Relaxed surfaces of Ru5Rh7 (R3m)

Miller indices refer to the conventional cell with roughly a = 2.7 Å, c = 77.8 Å. A slab's termination, or an adsorbate's site, needn't be the most stable one. Unless it was free, the lattice is the bulk crystal's, which may come from another functional.

A (0001) slab (7 Rh and 5 Ru atoms), relaxed in RPBE with the first 8 atoms held:
12
Lattice="2.7343 0 0 -1.3672 2.368 0 0 0 38.4197" pbc="T T F"
Ru 0 0 11.519
Ru 0 1.579 13.638
Rh 0 0 15.832
Rh 0 1.579 18.072
Rh 1.367 0.789 20.283
Rh 0 0 22.496
Rh 0 1.579 24.759
Ru 1.367 0.789 26.947
Rh 0 0 7.229
Ru 0 1.579 9.392
Ru 0 1.579 29.04
Rh 1.367 0.789 31.193

A (0001) slab with N added as an adsorbate (1 N, 28 Rh and 20 Ru atoms), relaxed in RPBE with the first 40 atoms held:
49
Lattice="5.4687 0 0 -2.7343 4.736 0 0 0 38.4197" pbc="T T F"
Rh 1.367 0.789 5.977
Rh 4.102 0.789 5.977
Rh 0 3.157 5.977
Rh 2.734 3.157 5.977
Ru 0 1.579 8.13
Ru 2.734 1.579 8.13
Ru -1.367 3.947 8.13
Ru 1.367 3.947 8.13
Ru 1.367 0.789 10.222
Ru 4.102 0.789 10.222
Ru 0 3.157 10.222
Ru 2.734 3.157 10.222
Rh 0 1.579 12.41
Rh 2.734 1.579 12.41
Rh -1.367 3.947 12.41
Rh 1.367 3.947 12.41
Rh 0 0 14.674
Rh 2.734 0 14.674
Rh -1.367 2.368 14.674
Rh 1.367 2.368 14.674
Rh 1.367 0.789 16.887
Rh 4.102 0.789 16.887
Rh 0 3.157 16.887
Rh 2.734 3.157 16.887
Rh 0 1.579 19.098
Rh 2.734 1.579 19.098
Rh -1.367 3.947 19.098
Rh 1.367 3.947 19.098
Rh 0 0 21.337
Rh 2.734 0 21.337
Rh -1.367 2.368 21.337
Rh 1.367 2.368 21.337
Ru 0 1.579 23.532
Ru 2.734 1.579 23.532
Ru -1.367 3.947 23.532
Ru 1.367 3.947 23.532
Ru 0 0 25.651
Ru 2.734 0 25.651
Ru -1.367 2.368 25.651
Ru 1.367 2.368 25.651
Ru -1.367 3.947 27.736
Ru -0.032 1.56 27.794
Ru 2.767 1.56 27.794
Ru 1.368 3.985 27.794
Rh 1.368 2.368 29.91
Rh 2.774 0.023 30.033
Rh 5.43 0.023 30.033
Rh 4.102 2.323 30.033
N -1.367 3.947 31.049

A (0001) slab with N added as an adsorbate (1 N, 28 Rh and 20 Ru atoms), relaxed in RPBE with the first 40 atoms held:
49
Lattice="5.4687 0 0 -2.7343 4.736 0 0 0 38.4197" pbc="T T F"
Rh 0 0 5.979
Rh 2.734 0 5.979
Rh -1.367 2.368 5.979
Rh 1.367 2.368 5.979
Ru 0 1.579 8.142
Ru 2.734 1.579 8.142
Ru -1.367 3.947 8.142
Ru 1.367 3.947 8.142
Ru 0 0 10.269
Ru 2.734 0 10.269
Ru -1.367 2.368 10.269
Ru 1.367 2.368 10.269
Ru 0 1.579 12.388
Ru 2.734 1.579 12.388
Ru -1.367 3.947 12.388
Ru 1.367 3.947 12.388
Rh 0 0 14.582
Rh 2.734 0 14.582
Rh -1.367 2.368 14.582
Rh 1.367 2.368 14.582
Rh 0 1.579 16.822
Rh 2.734 1.579 16.822
Rh -1.367 3.947 16.822
Rh 1.367 3.947 16.822
Rh 1.367 0.789 19.033
Rh 4.102 0.789 19.033
Rh 0 3.157 19.033
Rh 2.734 3.157 19.033
Rh 0 0 21.246
Rh 2.734 0 21.246
Rh -1.367 2.368 21.246
Rh 1.367 2.368 21.246
Rh 0 1.579 23.509
Rh 2.734 1.579 23.509
Rh -1.367 3.947 23.509
Rh 1.367 3.947 23.509
Ru 1.367 0.789 25.697
Ru 4.102 0.789 25.697
Ru 0 3.157 25.697
Ru 2.734 3.157 25.697
Ru -1.367 3.947 27.747
Ru 0.029 1.595 27.809
Ru 2.706 1.595 27.809
Ru 1.367 3.914 27.809
Rh 4.102 0.789 29.926
Rh 1.367 0.837 30.037
Rh 0.041 3.134 30.037
Rh 2.694 3.134 30.037
N -1.367 3.947 31.059

A (0001) slab with O added as an adsorbate (1 O, 28 Rh and 20 Ru atoms), relaxed in RPBE with the first 40 atoms held:
49
Lattice="5.4687 0 0 -2.7343 4.736 0 0 0 38.4197" pbc="T T F"
Rh 1.367 0.789 5.977
Rh 4.102 0.789 5.977
Rh 0 3.157 5.977
Rh 2.734 3.157 5.977
Ru 0 1.579 8.13
Ru 2.734 1.579 8.13
Ru -1.367 3.947 8.13
Ru 1.367 3.947 8.13
Ru 1.367 0.789 10.222
Ru 4.102 0.789 10.222
Ru 0 3.157 10.222
Ru 2.734 3.157 10.222
Rh 0 1.579 12.41
Rh 2.734 1.579 12.41
Rh -1.367 3.947 12.41
Rh 1.367 3.947 12.41
Rh 0 0 14.674
Rh 2.734 0 14.674
Rh -1.367 2.368 14.674
Rh 1.367 2.368 14.674
Rh 1.367 0.789 16.887
Rh 4.102 0.789 16.887
Rh 0 3.157 16.887
Rh 2.734 3.157 16.887
Rh 0 1.579 19.098
Rh 2.734 1.579 19.098
Rh -1.367 3.947 19.098
Rh 1.367 3.947 19.098
Rh 0 0 21.337
Rh 2.734 0 21.337
Rh -1.367 2.368 21.337
Rh 1.367 2.368 21.337
Ru 0 1.579 23.532
Ru 2.734 1.579 23.532
Ru -1.367 3.947 23.532
Ru 1.367 3.947 23.532
Ru 0 0 25.651
Ru 2.734 0 25.651
Ru -1.367 2.368 25.651
Ru 1.367 2.368 25.651
Ru -1.367 3.947 27.746
Ru -0.034 1.559 27.783
Ru 2.768 1.559 27.783
Ru 1.367 3.986 27.783
Rh 1.367 2.368 29.897
Rh 2.782 0.028 30.02
Rh 5.421 0.028 30.02
Rh 4.102 2.313 30.02
O -1.367 3.947 31.191

A (0001) slab with O added as an adsorbate (1 O, 28 Rh and 20 Ru atoms), relaxed in RPBE with the first 40 atoms held:
49
Lattice="5.4687 0 0 -2.7343 4.736 0 0 0 38.4197" pbc="T T F"
Rh 0 0 5.979
Rh 2.734 0 5.979
Rh -1.367 2.368 5.979
Rh 1.367 2.368 5.979
Ru 0 1.579 8.142
Ru 2.734 1.579 8.142
Ru -1.367 3.947 8.142
Ru 1.367 3.947 8.142
Ru 0 0 10.269
Ru 2.734 0 10.269
Ru -1.367 2.368 10.269
Ru 1.367 2.368 10.269
Ru 0 1.579 12.388
Ru 2.734 1.579 12.388
Ru -1.367 3.947 12.388
Ru 1.367 3.947 12.388
Rh 0 0 14.582
Rh 2.734 0 14.582
Rh -1.367 2.368 14.582
Rh 1.367 2.368 14.582
Rh 0 1.579 16.822
Rh 2.734 1.579 16.822
Rh -1.367 3.947 16.822
Rh 1.367 3.947 16.822
Rh 1.367 0.789 19.033
Rh 4.102 0.789 19.033
Rh 0 3.157 19.033
Rh 2.734 3.157 19.033
Rh 0 0 21.246
Rh 2.734 0 21.246
Rh -1.367 2.368 21.246
Rh 1.367 2.368 21.246
Rh 0 1.579 23.509
Rh 2.734 1.579 23.509
Rh -1.367 3.947 23.509
Rh 1.367 3.947 23.509
Ru 1.367 0.789 25.697
Ru 4.102 0.789 25.697
Ru 0 3.157 25.697
Ru 2.734 3.157 25.697
Ru 0.028 1.595 27.793
Ru 2.709 1.595 27.793
Ru -1.366 3.948 27.755
Ru 1.369 3.916 27.793
Rh 4.102 0.789 29.911
Rh 1.367 0.847 30.022
Rh 0.05 3.128 30.022
Rh 2.685 3.129 30.022
O -1.367 3.947 31.194

A (0001) slab with O added as an adsorbate (1 O, 28 Rh and 20 Ru atoms), relaxed in RPBE with the first 40 atoms held:
49
Lattice="5.4687 0 0 -2.7343 4.736 0 0 0 38.4197" pbc="T T F"
Rh 1.367 0.789 5.977
Rh 4.102 0.789 5.977
Rh 0 3.157 5.977
Rh 2.734 3.157 5.977
Ru 0 1.579 8.13
Ru 2.734 1.579 8.13
Ru -1.367 3.947 8.13
Ru 1.367 3.947 8.13
Ru 1.367 0.789 10.222
Ru 4.102 0.789 10.222
Ru 0 3.157 10.222
Ru 2.734 3.157 10.222
Rh 0 1.579 12.41
Rh 2.734 1.579 12.41
Rh -1.367 3.947 12.41
Rh 1.367 3.947 12.41
Rh 0 0 14.674
Rh 2.734 0 14.674
Rh -1.367 2.368 14.674
Rh 1.367 2.368 14.674
Rh 1.367 0.789 16.887
Rh 4.102 0.789 16.887
Rh 0 3.157 16.887
Rh 2.734 3.157 16.887
Rh 0 1.579 19.098
Rh 2.734 1.579 19.098
Rh -1.367 3.947 19.098
Rh 1.367 3.947 19.098
Rh 0 0 21.337
Rh 2.734 0 21.337
Rh -1.367 2.368 21.337
Rh 1.367 2.368 21.337
Ru 0 1.579 23.532
Ru 2.734 1.579 23.532
Ru -1.367 3.947 23.532
Ru 1.367 3.947 23.532
Ru 0 0 25.651
Ru 2.734 0 25.651
Ru -1.367 2.368 25.651
Ru 1.367 2.368 25.651
Ru 0.004 1.581 27.773
Ru 2.73 1.581 27.773
Ru -1.367 3.947 27.767
Ru 1.367 3.942 27.773
Rh 1.367 2.368 29.949
Rh 2.741 0.004 29.998
Rh 5.462 0.004 29.998
Rh 4.102 2.361 29.998
O 4.102 0.789 31.303
